Relaxed structures from a DFT study of an N vacancy near the interface of pseudomorphic Al0.25Ga0.75N on GaN(0001)

They can include metastable forms and reference structures, such as a clean host or a free molecule. Learned potentials proposed many of the starting structures, and made any amorphous part.

A periodic cell (Al20Ga140N159, charge -4, net moment 1 μB), relaxed in r2SCAN:
319
Lattice="12.7344 0 0 0 11.0283 0 0 0 25.7721" pbc="T T T"
N 0.008 1.84 0.701
N 3.194 1.836 0.651
N 6.377 1.843 0.711
N 9.558 1.843 0.663
N 1.604 4.599 0.699
N 4.795 4.599 0.701
N 7.972 4.596 0.713
N 11.154 4.596 0.703
N 0.003 7.357 0.656
N 3.198 7.362 0.701
N 6.38 7.355 0.665
N 9.562 7.354 0.713
N 1.601 10.109 0.704
N 4.784 10.112 0.71
N 7.971 10.11 0.713
N 11.148 10.109 0.708
Ga 1.607 0.924 1.337
Ga 4.779 0.926 1.344
Ga 7.974 0.925 1.347
Ga 11.145 0.924 1.341
Ga 0.011 3.678 1.345
Ga 3.202 3.669 1.324
Ga 1.596 6.447 1.324
Ga 4.791 6.439 1.34
Ga 7.966 6.437 1.349
Ga 0.008 9.187 1.343
Ga 6.376 9.187 1.346
Ga 6.381 3.679 1.358
Ga 9.568 3.673 1.353
Ga 11.159 6.432 1.35
Ga 3.191 9.197 1.355
Ga 9.561 9.189 1.361
N 1.608 0.924 3.279
N 4.786 0.925 3.294
N 7.972 0.92 3.297
N 11.147 0.922 3.284
N 0.027 3.679 3.278
N 3.218 3.668 3.26
N 6.39 3.68 3.303
N 9.58 3.679 3.303
N 4.792 6.438 3.288
N 7.973 6.434 3.299
N 11.162 6.423 3.299
N 1.604 6.461 3.26
N 0.011 9.194 3.291
N 3.193 9.204 3.299
N 6.378 9.19 3.297
N 9.562 9.184 3.306
Ga 0.012 1.846 3.938
Ga 3.188 1.844 3.942
Ga 6.378 1.841 3.944
Ga 9.565 1.841 3.949
Ga 1.627 4.612 3.888
Ga 4.79 4.597 3.938
Ga 7.986 4.594 3.95
Ga 0.011 7.355 3.942
Ga 3.196 7.362 3.931
Ga 6.382 7.352 3.945
Ga 1.597 10.123 3.948
Ga 4.786 10.117 3.942
Ga 7.972 10.109 3.945
Ga 11.155 10.115 3.942
Ga 11.188 4.581 3.98
Ga 9.574 7.342 3.953
N 1.688 4.656 5.779
N 3.179 1.847 5.888
N 6.372 1.841 5.893
N 9.551 1.838 5.89
N 12.733 1.833 5.857
N 4.808 4.604 5.885
N 7.99 4.591 5.895
N 11.21 4.564 5.924
N 9.576 7.333 5.901
N 0.005 7.356 5.884
N 3.213 7.386 5.874
N 6.385 7.356 5.894
N 1.593 10.124 5.899
N 4.785 10.125 5.891
N 7.97 10.106 5.896
N 11.144 10.103 5.884
Ga 4.767 0.937 6.534
Ga 7.966 0.921 6.537
Ga 11.154 0.924 6.532
Ga 3.189 3.7 6.522
Ga 6.389 3.683 6.538
Ga 1.617 6.449 6.503
Ga 4.783 6.441 6.526
Ga 7.977 6.427 6.537
Ga 0.001 9.188 6.536
Ga 3.185 9.213 6.536
Ga 6.371 9.196 6.533
Ga 9.564 9.174 6.54
Ga 1.562 0.95 6.557
Ga 9.601 3.677 6.558
Ga 11.174 6.389 6.568
Ga 0.163 3.692 6.695
N 1.624 6.524 8.443
N 11.051 0.837 8.465
N 4.737 0.943 8.486
N 7.922 0.908 8.489
N 1.494 0.984 8.507
N 3.157 3.707 8.471
N 6.349 3.686 8.491
N 9.532 3.669 8.495
N 11.155 6.348 8.512
N 7.949 6.424 8.489
N 4.774 6.451 8.479
N 9.53 9.138 8.493
N 3.168 9.24 8.489
N 6.35 9.195 8.486
N 12.716 9.182 8.487
Ga 1.376 4.606 8.916
Ga 6.338 1.846 9.114
Ga 9.53 1.835 9.11
Ga 3.113 1.875 9.102
Ga 12.514 2.033 9.098
Ga 4.735 4.606 9.111
Ga 7.965 4.586 9.12
Ga 9.573 7.287 9.12
Ga 12.727 7.321 9.104
Ga 3.182 7.385 9.11
Ga 6.366 7.353 9.114
Ga 4.761 10.136 9.116
Ga 7.954 10.097 9.115
Ga 11.12 10.079 9.119
Ga 1.545 10.161 9.114
Ga 11.321 4.367 9.213
N 1.567 4.585 11.029
N 3.165 1.838 11.067
N 6.349 1.835 11.077
N 9.528 1.831 11.079
N 12.716 1.811 11.126
N 4.755 4.6 11.073
N 7.938 4.592 11.084
N 9.536 7.345 11.084
N 3.174 7.352 11.072
N 6.357 7.352 11.073
N 12.721 7.351 11.071
N 1.576 10.108 11.077
N 4.766 10.114 11.078
N 7.942 10.107 11.077
N 11.127 10.098 11.084
N 11.094 4.606 11.198
Ga 1.57 0.92 11.701
Ga 4.75 0.927 11.701
Ga 7.944 0.918 11.706
Ga 11.127 0.914 11.712
Ga 3.142 3.685 11.674
Ga 6.343 3.678 11.692
Ga 9.524 3.667 11.73
Ga 12.718 3.67 11.688
Ga 1.574 6.405 11.672
Ga 4.761 6.433 11.701
Ga 7.948 6.427 11.71
Ga 11.132 6.435 11.722
Ga 3.166 9.19 11.689
Ga 6.353 9.188 11.705
Ga 9.536 9.182 11.696
Ga 12.724 9.182 11.703
N 6.352 3.674 13.649
N 3.174 9.188 13.645
N 1.619 0.931 13.682
N 4.732 0.936 13.671
N 7.974 0.932 13.676
N 11.091 0.929 13.688
N 3.172 3.638 13.663
N 9.525 3.629 13.702
N 12.728 3.672 13.665
N 1.551 6.449 13.661
N 4.797 6.45 13.671
N 7.916 6.448 13.678
N 11.164 6.463 13.697
N 6.355 9.151 13.673
N 9.536 9.187 13.652
N 12.726 9.153 13.675
Al 3.172 1.84 14.264
Ga 6.354 1.837 14.28
Al 9.535 1.83 14.28
Ga 12.724 1.834 14.272
Ga 1.581 4.593 14.273
Ga 4.758 4.591 14.274
Ga 7.942 4.591 14.288
Ga 11.132 4.592 14.268
Ga 3.169 7.348 14.271
Al 6.356 7.349 14.268
Ga 9.54 7.351 14.288
Al 12.73 7.351 14.268
Ga 1.583 10.108 14.28
Ga 4.762 10.108 14.277
Ga 7.947 10.106 14.282
Ga 11.131 10.104 14.282
N 3.177 1.839 16.165
N 9.54 1.832 16.176
N 6.359 1.873 16.244
N 12.726 1.87 16.243
N 1.555 4.577 16.243
N 4.799 4.576 16.24
N 11.164 4.575 16.242
N 3.177 7.387 16.238
N 6.359 7.352 16.166
N 12.731 7.351 16.169
N 1.617 10.088 16.244
N 4.737 10.091 16.241
N 7.982 10.089 16.245
N 11.104 10.086 16.247
N 7.916 4.577 16.25
N 9.54 7.388 16.25
Ga 1.591 0.922 16.837
Ga 4.761 0.922 16.84
Ga 7.955 0.92 16.845
Ga 11.131 0.919 16.841
Ga 3.176 3.669 16.839
Al 6.357 3.675 16.838
Ga 9.544 3.668 16.839
Al 12.727 3.674 16.829
Ga 1.581 6.435 16.84
Ga 4.773 6.435 16.838
Ga 7.944 6.436 16.845
Ga 11.143 6.434 16.837
Al 3.177 9.188 16.835
Ga 6.359 9.182 16.841
Al 9.543 9.188 16.841
Ga 12.729 9.18 16.842
N 6.364 3.675 18.731
N 12.732 3.675 18.726
N 3.182 9.189 18.729
N 9.547 9.19 18.733
N 1.624 0.938 18.8
N 4.739 0.937 18.801
N 7.988 0.937 18.805
N 11.106 0.937 18.803
N 3.182 3.636 18.801
N 9.547 3.636 18.802
N 1.557 6.452 18.802
N 4.807 6.452 18.8
N 7.922 6.452 18.805
N 11.174 6.452 18.8
N 6.364 9.15 18.802
N 12.732 9.151 18.803
Al 3.181 1.837 19.401
Ga 6.364 1.844 19.406
Al 9.548 1.837 19.403
Ga 12.732 1.845 19.401
Ga 1.583 4.59 19.401
Ga 4.779 4.591 19.404
Ga 7.95 4.59 19.404
Ga 11.147 4.591 19.401
Ga 3.182 7.358 19.403
Al 6.364 7.352 19.404
Ga 9.549 7.358 19.404
Al 12.732 7.351 19.401
Ga 1.596 10.105 19.402
Ga 4.767 10.105 19.404
Ga 7.962 10.105 19.407
Ga 11.134 10.105 19.405
N 3.185 1.838 21.289
N 9.551 1.838 21.291
N 0.001 7.352 21.29
N 6.369 7.353 21.292
N 0 1.877 21.361
N 6.369 1.877 21.364
N 1.559 4.576 21.361
N 4.811 4.576 21.363
N 7.927 4.576 21.363
N 11.177 4.576 21.361
N 3.185 7.392 21.362
N 9.551 7.391 21.363
N 1.627 10.09 21.361
N 4.744 10.09 21.363
N 7.993 10.09 21.366
N 11.109 10.09 21.364
Ga 1.6 0.923 21.966
Ga 4.771 0.923 21.968
Ga 7.968 0.923 21.971
Ga 11.136 0.923 21.969
Al 0.002 3.676 21.967
Ga 3.185 3.668 21.966
Al 6.37 3.676 21.97
Ga 9.552 3.668 21.968
Ga 1.586 6.438 21.967
Ga 4.785 6.438 21.968
Ga 7.954 6.437 21.971
Ga 11.151 6.437 21.967
Ga 0.001 9.182 21.967
Al 3.186 9.191 21.968
Ga 6.369 9.182 21.971
Al 9.552 9.19 21.972
N 1.633 0.94 23.919
N 4.748 0.94 23.922
N 8.001 0.94 23.926
N 11.111 0.94 23.923
N 3.192 3.636 23.92
N 9.557 3.636 23.923
N 0.006 3.677 23.855
N 6.377 3.677 23.859
N 1.562 6.457 23.921
N 4.82 6.456 23.922
N 7.93 6.454 23.927
N 11.183 6.455 23.921
N 0.005 9.151 23.921
N 3.191 9.194 23.857
N 6.374 9.15 23.927
N 9.556 9.19 23.861
Ga 0.006 1.843 24.529
Al 3.191 1.837 24.534
Ga 6.374 1.844 24.535
Al 9.557 1.84 24.543
Ga 1.595 4.594 24.527
Ga 4.79 4.595 24.528
Ga 7.964 4.593 24.537
Ga 11.153 4.594 24.53
Al 0.004 7.354 24.537
Ga 3.192 7.361 24.528
Al 6.375 7.353 24.543
Ga 9.558 7.357 24.537
Ga 1.601 10.108 24.53
Ga 4.778 10.108 24.534
Ga 7.97 10.108 24.537
Ga 11.144 10.107 24.533

A periodic cell (Al20Ga140N159, charge -3), relaxed in r2SCAN:
319
Lattice="12.7344 0 0 0 11.0283 0 0 0 25.7721" pbc="T T T"
N 0.011 1.849 0.706
N 3.195 1.84 0.655
N 6.381 1.848 0.709
N 9.565 1.848 0.669
N 1.607 4.606 0.702
N 4.799 4.605 0.699
N 7.977 4.602 0.713
N 11.159 4.603 0.706
N 0.006 7.365 0.658
N 3.201 7.371 0.7
N 6.384 7.361 0.663
N 9.567 7.362 0.714
N 1.603 10.12 0.71
N 4.787 10.117 0.709
N 7.975 10.115 0.713
N 11.152 10.12 0.716
Ga 1.605 0.934 1.346
Ga 4.782 0.931 1.34
Ga 7.979 0.93 1.345
Ga 0.015 3.685 1.347
Ga 3.207 3.675 1.319
Ga 4.795 6.447 1.334
Ga 7.971 6.445 1.345
Ga 11.163 6.44 1.348
Ga 1.6 6.457 1.32
Ga 0.011 9.195 1.345
Ga 6.38 9.193 1.342
Ga 11.153 0.934 1.353
Ga 6.386 3.685 1.351
Ga 9.572 3.68 1.352
Ga 3.194 9.206 1.353
Ga 9.565 9.197 1.361
N 1.6 0.941 3.298
N 4.79 0.932 3.292
N 7.978 0.926 3.297
N 11.165 0.939 3.306
N 0.033 3.695 3.286
N 3.227 3.675 3.258
N 6.398 3.685 3.297
N 9.586 3.686 3.305
N 4.796 6.449 3.284
N 7.98 6.444 3.298
N 11.167 6.433 3.3
N 1.61 6.474 3.259
N 0.015 9.204 3.297
N 3.195 9.217 3.3
N 6.383 9.198 3.295
N 9.57 9.194 3.31
Ga 3.195 1.85 3.937
Ga 6.383 1.847 3.938
Ga 9.568 1.847 3.949
Ga 1.641 4.626 3.87
Ga 4.802 4.607 3.923
Ga 7.99 4.603 3.941
Ga 0.015 7.364 3.94
Ga 3.203 7.375 3.925
Ga 6.388 7.361 3.939
Ga 1.599 10.134 3.95
Ga 4.791 10.124 3.938
Ga 7.976 10.114 3.942
Ga 11.16 10.126 3.946
Ga 0.018 1.876 3.971
Ga 11.189 4.594 3.972
Ga 9.579 7.351 3.952
N 1.719 4.675 5.766
N 3.184 1.849 5.886
N 6.377 1.845 5.89
N 9.555 1.84 5.894
N 0.006 1.91 5.928
N 4.826 4.614 5.871
N 7.996 4.598 5.889
N 11.215 4.572 5.928
N 9.586 7.34 5.907
N 0.009 7.362 5.888
N 3.22 7.4 5.873
N 6.393 7.361 5.889
N 1.59 10.145 5.906
N 4.79 10.128 5.889
N 7.975 10.106 5.895
N 11.154 10.124 5.894
Ga 4.774 0.936 6.529
Ga 7.966 0.918 6.532
Ga 11.158 0.942 6.544
Ga 3.226 3.7 6.493
Ga 6.398 3.685 6.529
Ga 9.593 3.676 6.543
Ga 4.791 6.449 6.518
Ga 7.981 6.432 6.533
Ga 1.63 6.469 6.493
Ga 0.004 9.198 6.536
Ga 3.187 9.226 6.533
Ga 6.375 9.198 6.529
Ga 9.571 9.183 6.539
Ga 1.567 0.967 6.567
Ga 11.177 6.396 6.569
Ga 0.189 3.785 6.655
N 3.211 3.682 8.445
N 1.615 6.479 8.443
N 4.736 0.927 8.482
N 7.916 0.887 8.485
N 11.069 0.859 8.482
N 1.47 1.014 8.521
N 9.487 3.64 8.482
N 6.352 3.674 8.484
N 11.176 6.286 8.524
N 4.773 6.449 8.472
N 7.955 6.418 8.486
N 9.545 9.126 8.494
N 3.154 9.236 8.488
N 6.349 9.186 8.483
N 12.716 9.171 8.488
Ga 1.485 4.551 8.85
Ga 6.335 1.833 9.114
Ga 9.505 1.809 9.116
Ga 3.127 1.859 9.103
Ga 4.758 4.607 9.107
Ga 7.944 4.583 9.123
Ga 6.367 7.348 9.113
Ga 9.583 7.269 9.123
Ga 12.73 7.311 9.106
Ga 3.176 7.375 9.106
Ga 4.759 10.121 9.117
Ga 7.954 10.077 9.117
Ga 11.124 10.079 9.124
Ga 1.537 10.164 9.117
Ga 12.508 2.012 9.193
Ga 11.203 4.311 9.199
N 1.531 4.565 10.947
N 3.158 1.83 11.062
N 6.343 1.827 11.074
N 9.521 1.821 11.081
N 4.745 4.593 11.066
N 7.932 4.583 11.084
N 3.166 7.34 11.065
N 6.353 7.343 11.07
N 9.534 7.332 11.081
N 12.715 7.341 11.066
N 1.57 10.102 11.075
N 4.76 10.104 11.076
N 7.939 10.096 11.077
N 11.123 10.09 11.086
N 12.705 1.796 11.16
N 11.093 4.59 11.163
Ga 1.572 0.907 11.714
Ga 4.746 0.918 11.703
Ga 7.934 0.907 11.711
Ga 11.108 0.895 11.734
Ga 3.125 3.679 11.653
Ga 6.334 3.668 11.695
Ga 9.514 3.656 11.735
Ga 12.708 3.661 11.699
Ga 1.566 6.389 11.653
Ga 4.757 6.427 11.701
Ga 7.941 6.42 11.712
Ga 11.127 6.423 11.717
Ga 3.161 9.179 11.689
Ga 6.347 9.179 11.708
Ga 9.532 9.17 11.699
Ga 12.72 9.173 11.706
N 3.158 3.636 13.642
N 6.345 3.668 13.648
N 1.545 6.433 13.641
N 3.168 9.18 13.643
N 1.613 0.924 13.684
N 4.726 0.931 13.67
N 7.968 0.926 13.678
N 11.084 0.921 13.697
N 9.523 3.624 13.698
N 12.723 3.669 13.661
N 4.792 6.444 13.667
N 7.912 6.442 13.678
N 11.159 6.45 13.687
N 6.35 9.146 13.673
N 12.722 9.145 13.674
N 9.533 9.179 13.652
Al 3.166 1.837 14.262
Ga 6.347 1.831 14.283
Al 9.528 1.825 14.286
Ga 12.719 1.828 14.278
Ga 1.576 4.588 14.279
Ga 4.749 4.585 14.269
Ga 7.935 4.586 14.29
Ga 11.127 4.587 14.279
Ga 3.162 7.34 14.267
Al 6.351 7.344 14.27
Ga 9.536 7.344 14.289
Al 12.726 7.34 14.263
Ga 1.579 10.1 14.284
Ga 4.757 10.102 14.279
Ga 7.943 10.099 14.286
Ga 11.127 10.093 14.289
N 3.173 1.838 16.162
N 9.536 1.83 16.179
N 6.355 1.869 16.244
N 12.722 1.868 16.244
N 1.551 4.573 16.242
N 4.793 4.572 16.235
N 7.913 4.573 16.249
N 11.161 4.571 16.245
N 6.355 7.347 16.166
N 12.729 7.345 16.163
N 3.171 7.383 16.234
N 9.538 7.383 16.25
N 1.613 10.085 16.245
N 4.732 10.087 16.241
N 7.979 10.085 16.247
N 11.101 10.081 16.25
Ga 1.588 0.919 16.838
Ga 4.756 0.919 16.841
Ga 7.951 0.916 16.849
Ga 11.127 0.915 16.844
Ga 3.173 3.666 16.842
Al 6.353 3.672 16.839
Ga 9.539 3.665 16.844
Al 12.724 3.671 16.835
Ga 1.577 6.431 16.842
Ga 4.769 6.431 16.837
Ga 7.941 6.432 16.846
Ga 11.141 6.431 16.84
Al 3.174 9.184 16.836
Ga 6.355 9.178 16.843
Al 9.54 9.184 16.844
Ga 12.726 9.175 16.843
N 6.361 3.674 18.732
N 12.73 3.674 18.73
N 3.18 9.187 18.729
N 9.545 9.188 18.735
N 1.622 0.937 18.8
N 4.737 0.936 18.801
N 7.986 0.936 18.807
N 11.104 0.936 18.805
N 3.179 3.636 18.802
N 9.545 3.636 18.805
N 1.554 6.451 18.802
N 4.804 6.451 18.799
N 7.92 6.451 18.805
N 11.172 6.451 18.802
N 6.362 9.15 18.803
N 12.73 9.149 18.803
Al 3.179 1.837 19.403
Ga 6.362 1.843 19.407
Al 9.546 1.836 19.405
Ga 12.731 1.843 19.404
Ga 1.581 4.59 19.404
Ga 4.777 4.591 19.405
Ga 7.948 4.59 19.406
Ga 11.145 4.59 19.404
Ga 3.18 7.357 19.404
Al 6.362 7.351 19.404
Ga 9.547 7.357 19.407
Al 12.731 7.351 19.404
Ga 1.594 10.104 19.403
Ga 4.765 10.104 19.404
Ga 7.96 10.104 19.409
Ga 11.133 10.104 19.407
N 3.185 1.84 21.291
N 9.552 1.84 21.293
N 0.001 7.354 21.292
N 6.369 7.354 21.292
N 0 1.878 21.363
N 6.369 1.878 21.365
N 1.56 4.578 21.363
N 4.811 4.578 21.364
N 7.927 4.578 21.364
N 11.177 4.577 21.363
N 3.185 7.393 21.363
N 9.552 7.393 21.365
N 1.626 10.092 21.362
N 4.743 10.092 21.363
N 7.993 10.091 21.367
N 11.11 10.092 21.365
Ga 1.599 0.925 21.967
Ga 4.77 0.925 21.969
Ga 7.968 0.925 21.972
Ga 11.137 0.925 21.971
Al 0.002 3.678 21.969
Ga 3.185 3.67 21.968
Al 6.37 3.678 21.97
Ga 9.553 3.67 21.97
Ga 1.586 6.44 21.968
Ga 4.785 6.44 21.968
Ga 7.954 6.439 21.971
Ga 11.151 6.439 21.969
Ga 0.001 9.185 21.97
Al 3.185 9.194 21.968
Ga 6.369 9.184 21.971
Al 9.553 9.192 21.973
N 1.634 0.945 23.921
N 4.749 0.944 23.923
N 8.003 0.944 23.927
N 11.114 0.945 23.926
N 3.193 3.64 23.922
N 9.559 3.639 23.925
N 0.008 3.681 23.858
N 6.379 3.681 23.86
N 1.564 6.461 23.923
N 4.821 6.461 23.921
N 7.933 6.458 23.926
N 11.185 6.459 23.923
N 0.006 9.157 23.924
N 3.191 9.199 23.858
N 6.375 9.155 23.926
N 9.559 9.195 23.863
Ga 0.007 1.848 24.531
Al 3.191 1.841 24.535
Ga 6.376 1.848 24.533
Al 9.56 1.844 24.545
Ga 1.596 4.599 24.527
Ga 4.791 4.599 24.526
Ga 7.966 4.598 24.535
Ga 11.155 4.598 24.532
Al 0.005 7.36 24.538
Ga 3.194 7.366 24.526
Al 6.378 7.358 24.541
Ga 9.56 7.362 24.536
Ga 1.602 10.114 24.533
Ga 4.779 10.113 24.532
Ga 7.972 10.112 24.536
Ga 11.146 10.114 24.538

A periodic cell (Al20Ga140N159, charge -2, net moment 1 μB), relaxed in r2SCAN:
319
Lattice="12.7344 0 0 0 11.0283 0 0 0 25.7721" pbc="T T T"
N 9.541 1.829 0.65
N 3.185 1.832 0.655
N 6.363 1.831 0.71
N 12.73 1.824 0.696
N 1.585 4.582 0.701
N 4.77 4.583 0.712
N 7.949 4.584 0.707
N 11.137 4.583 0.699
N 3.178 7.338 0.711
N 6.361 7.342 0.666
N 9.544 7.342 0.705
N 12.733 7.337 0.658
N 1.591 10.09 0.697
N 4.769 10.098 0.709
N 7.955 10.099 0.708
N 11.135 10.09 0.695
Ga 1.6 0.906 1.323
Ga 4.766 0.913 1.345
Ga 7.96 0.913 1.345
Ga 11.125 0.906 1.322
Ga 9.544 3.659 1.339
Ga 12.728 3.664 1.345
Ga 7.948 6.424 1.347
Ga 11.143 6.424 1.341
Ga 6.363 9.174 1.347
Ga 12.73 9.17 1.337
Ga 3.173 3.661 1.351
Ga 6.361 3.667 1.363
Ga 1.58 6.417 1.352
Ga 4.775 6.423 1.35
Ga 3.179 9.175 1.355
Ga 9.546 9.178 1.353
N 1.61 0.893 3.257
N 4.772 0.907 3.292
N 7.954 0.909 3.292
N 11.117 0.894 3.257
N 12.723 3.65 3.276
N 3.166 3.665 3.299
N 6.359 3.666 3.307
N 9.541 3.66 3.281
N 1.58 6.404 3.299
N 4.772 6.417 3.298
N 7.949 6.418 3.294
N 11.14 6.421 3.282
N 3.183 9.165 3.296
N 6.363 9.175 3.295
N 9.543 9.174 3.295
N 12.729 9.172 3.281
Ga 3.177 1.827 3.942
Ga 6.363 1.826 3.946
Ga 9.551 1.829 3.942
Ga 12.73 1.796 3.886
Ga 11.142 4.575 3.943
Ga 3.171 7.326 3.948
Ga 6.361 7.337 3.949
Ga 9.548 7.335 3.94
Ga 12.729 7.335 3.945
Ga 1.588 10.091 3.93
Ga 4.769 10.096 3.943
Ga 7.956 10.1 3.942
Ga 11.139 10.096 3.936
Ga 1.557 4.56 3.981
Ga 4.758 4.578 3.956
Ga 7.96 4.58 3.953
N 0.004 1.719 5.777
N 3.185 1.83 5.882
N 6.366 1.831 5.893
N 9.555 1.835 5.886
N 1.531 4.545 5.926
N 4.755 4.577 5.904
N 7.958 4.582 5.902
N 11.14 4.585 5.867
N 3.172 7.319 5.892
N 6.36 7.343 5.896
N 9.54 7.343 5.882
N 12.732 7.338 5.884
N 1.601 10.067 5.87
N 4.771 10.098 5.892
N 7.955 10.107 5.89
N 11.134 10.08 5.88
Ga 1.594 0.885 6.503
Ga 4.769 0.917 6.536
Ga 7.968 0.924 6.535
Ga 11.155 0.901 6.521
Ga 6.36 3.672 6.544
Ga 4.765 6.416 6.54
Ga 7.959 6.424 6.536
Ga 11.141 6.412 6.532
Ga 0 9.172 6.528
Ga 3.18 9.16 6.536
Ga 6.366 9.187 6.535
Ga 9.549 9.179 6.536
Ga 3.135 3.669 6.571
Ga 9.584 3.681 6.56
Ga 1.569 6.386 6.556
Ga 12.671 3.512 6.69
N 1.661 0.853 8.443
N 4.789 0.937 8.488
N 11.172 0.931 8.469
N 7.979 0.955 8.487
N 3.12 3.709 8.513
N 6.376 3.698 8.497
N 9.64 3.727 8.509
N 1.595 6.446 8.493
N 4.781 6.434 8.49
N 7.956 6.448 8.488
N 11.112 6.541 8.464
N 0.008 9.204 8.479
N 3.205 9.172 8.488
N 6.374 9.204 8.488
N 9.543 9.228 8.488
Ga 0.108 2.013 8.903
Ga 3.166 1.865 9.104
Ga 6.379 1.858 9.117
Ga 9.607 1.881 9.104
Ga 4.738 4.594 9.12
Ga 8.011 4.604 9.119
Ga 11.407 4.686 9.109
Ga 3.178 7.332 9.121
Ga 0.003 7.363 9.109
Ga 6.365 7.358 9.118
Ga 9.54 7.387 9.12
Ga 1.604 10.1 9.112
Ga 4.775 10.124 9.113
Ga 7.964 10.144 9.115
Ga 11.162 10.142 9.111
Ga 1.315 4.565 9.212
N 0.002 1.873 11.019
N 6.372 1.85 11.081
N 3.191 1.853 11.072
N 9.554 1.856 11.07
N 4.78 4.609 11.084
N 7.962 4.613 11.082
N 11.124 4.626 11.131
N 0.002 7.374 11.08
N 3.19 7.369 11.087
N 6.368 7.366 11.077
N 9.546 7.375 11.085
N 1.594 10.125 11.077
N 4.782 10.126 11.077
N 7.956 10.13 11.078
N 11.148 10.128 11.076
N 1.623 4.631 11.195
Ga 4.773 0.936 11.702
Ga 7.971 0.941 11.702
Ga 1.574 0.954 11.67
Ga 11.168 0.955 11.67
Ga 0 3.696 11.689
Ga 3.191 3.688 11.72
Ga 6.372 3.693 11.692
Ga 9.558 3.695 11.704
Ga 4.775 6.444 11.711
Ga 7.962 6.448 11.709
Ga 1.593 6.461 11.731
Ga 11.144 6.452 11.714
Ga 0.002 9.207 11.704
Ga 3.185 9.208 11.695
Ga 6.37 9.203 11.705
Ga 9.556 9.214 11.694
N 4.748 0.947 13.675
N 7.991 0.949 13.674
N 1.623 0.952 13.661
N 11.113 0.952 13.663
N 3.197 3.646 13.697
N 9.544 3.65 13.686
N 6.369 3.689 13.652
N 12.732 3.685 13.667
N 1.561 6.479 13.704
N 4.808 6.463 13.681
N 7.928 6.464 13.679
N 11.174 6.474 13.691
N 0 9.172 13.678
N 3.187 9.205 13.653
N 6.369 9.165 13.675
N 9.55 9.206 13.652
Ga 0.001 1.85 14.273
Al 3.183 1.845 14.268
Al 9.555 1.849 14.264
Ga 6.369 1.851 14.278
Ga 1.593 4.607 14.268
Ga 4.779 4.605 14.287
Ga 7.961 4.605 14.282
Ga 11.142 4.607 14.272
Al -0.001 7.372 14.28
Ga 3.186 7.369 14.288
Al 6.368 7.363 14.271
Ga 9.551 7.368 14.283
Ga 1.593 10.128 14.272
Ga 4.777 10.122 14.28
Ga 7.96 10.123 14.279
Ga 11.143 10.13 14.273
N 3.184 1.841 16.171
N 9.551 1.844 16.169
N 0 1.879 16.245
N 6.367 1.882 16.245
N 1.562 4.586 16.244
N 7.926 4.586 16.249
N 11.171 4.587 16.246
N 6.367 7.361 16.171
N 9.548 7.398 16.248
N 12.732 7.364 16.18
N 1.624 10.1 16.242
N 4.745 10.099 16.246
N 7.989 10.1 16.245
N 11.11 10.101 16.243
N 4.809 4.587 16.252
N 3.187 7.398 16.253
Ga 1.596 0.929 16.84
Ga 4.77 0.93 16.84
Ga 7.965 0.931 16.839
Ga 11.137 0.93 16.839
Al 0 3.684 16.83
Ga 3.182 3.676 16.836
Al 6.367 3.683 16.84
Ga 9.551 3.677 16.837
Ga 1.586 6.443 16.838
Ga 4.782 6.445 16.844
Ga 7.953 6.444 16.842
Ga 11.146 6.444 16.84
Ga -0.001 9.195 16.84
Al 3.183 9.2 16.838
Ga 6.367 9.191 16.841
Al 9.55 9.199 16.837
N 6.366 3.679 18.735
N 12.733 3.68 18.729
N 3.182 9.195 18.734
N 9.549 9.194 18.733
N 1.624 0.941 18.803
N 4.742 0.941 18.803
N 7.99 0.941 18.802
N 11.107 0.942 18.802
N 3.183 3.64 18.801
N 9.548 3.641 18.802
N 1.558 6.456 18.802
N 4.808 6.456 18.806
N 7.924 6.456 18.805
N 11.173 6.456 18.803
N 6.366 9.155 18.804
N 12.733 9.157 18.803
Al 3.183 1.841 19.402
Ga 6.366 1.847 19.404
Al 9.549 1.841 19.401
Ga 12.733 1.848 19.4
Ga 1.585 4.594 19.4
Ga 4.779 4.594 19.403
Ga 7.952 4.595 19.404
Ga 11.147 4.595 19.4
Ga 3.182 7.362 19.403
Al 6.366 7.355 19.405
Ga 9.549 7.362 19.403
Al 12.733 7.355 19.4
Ga 1.596 10.11 19.404
Ga 4.769 10.109 19.404
Ga 7.963 10.109 19.403
Ga 11.135 10.11 19.403
N 3.182 1.837 21.292
N 9.547 1.836 21.291
N 12.732 7.35 21.29
N 6.364 7.351 21.295
N 6.364 1.875 21.363
N 12.732 1.874 21.36
N 1.556 4.574 21.36
N 4.806 4.575 21.363
N 7.922 4.575 21.363
N 11.173 4.574 21.36
N 3.182 7.388 21.363
N 9.547 7.389 21.362
N 1.623 10.088 21.363
N 4.74 10.088 21.363
N 7.989 10.089 21.362
N 11.106 10.088 21.361
Ga 1.597 0.921 21.966
Ga 4.767 0.921 21.969
Ga 7.962 0.921 21.968
Ga 11.133 0.921 21.965
Ga 3.181 3.667 21.967
Al 6.364 3.674 21.97
Ga 9.547 3.667 21.966
Al 12.732 3.674 21.965
Ga 1.583 6.434 21.966
Ga 4.779 6.435 21.971
Ga 7.949 6.435 21.97
Ga 11.146 6.435 21.966
Al 3.182 9.187 21.969
Ga 6.364 9.181 21.971
Al 9.547 9.188 21.968
Ga 12.732 9.179 21.965
N 1.625 0.932 23.919
N 4.738 0.932 23.922
N 7.988 0.932 23.92
N 11.102 0.932 23.917
N 3.181 3.63 23.919
N 9.545 3.63 23.918
N 6.362 3.67 23.86
N 12.73 3.67 23.855
N 1.554 6.446 23.919
N 4.807 6.446 23.925
N 7.919 6.447 23.923
N 11.173 6.448 23.919
N 6.363 9.143 23.925
N 12.731 9.141 23.917
N 3.182 9.181 23.859
N 9.544 9.183 23.857
Al 3.182 1.833 24.537
Ga 6.363 1.837 24.535
Al 9.545 1.832 24.533
Ga 12.731 1.835 24.526
Ga 1.584 4.586 24.53
Ga 4.775 4.585 24.537
Ga 7.949 4.586 24.533
Ga 11.142 4.586 24.528
Ga 3.179 7.348 24.536
Al 6.363 7.345 24.544
Ga 9.546 7.35 24.532
Al 12.732 7.343 24.538
Ga 1.593 10.097 24.526
Ga 4.768 10.1 24.534
Ga 7.959 10.101 24.534
Ga 11.134 10.097 24.525
